Relaxed point defects in AlNi2Dy2 (Immm)

Each is one defect in a periodic cell, named by the atoms that it adds and removes. Nearby atoms may have rearranged, and its site needn't be the most stable one. Unless it was free, the lattice is the bulk crystal's, which may come from another functional.

One interstitial H atom (Al2Dy4HNi4), relaxed in r2SCAN with the lattice free:
11
Lattice="-0.0011 -5.3984 0.0558 -2.0326 -8.0545 -4.1593 6.1469 -8.053 -4.1869" pbc="T T T"
Al 4.053 -16.151 -8.224
Dy 4.087 -13.455 -6.587
Dy 1.968 -16.164 -5.74
Al 2.008 -8.077 -4.175
Ni -0.054 -12.067 -4.082
Ni 4.058 -12.054 -4.062
Ni 4.047 -9.529 -4.084
Ni -0.037 -9.412 -4.134
H -0.063 -6.282 -2.564
Dy 1.944 -5.382 -2.458
Dy -0.014 -8.12 -1.476
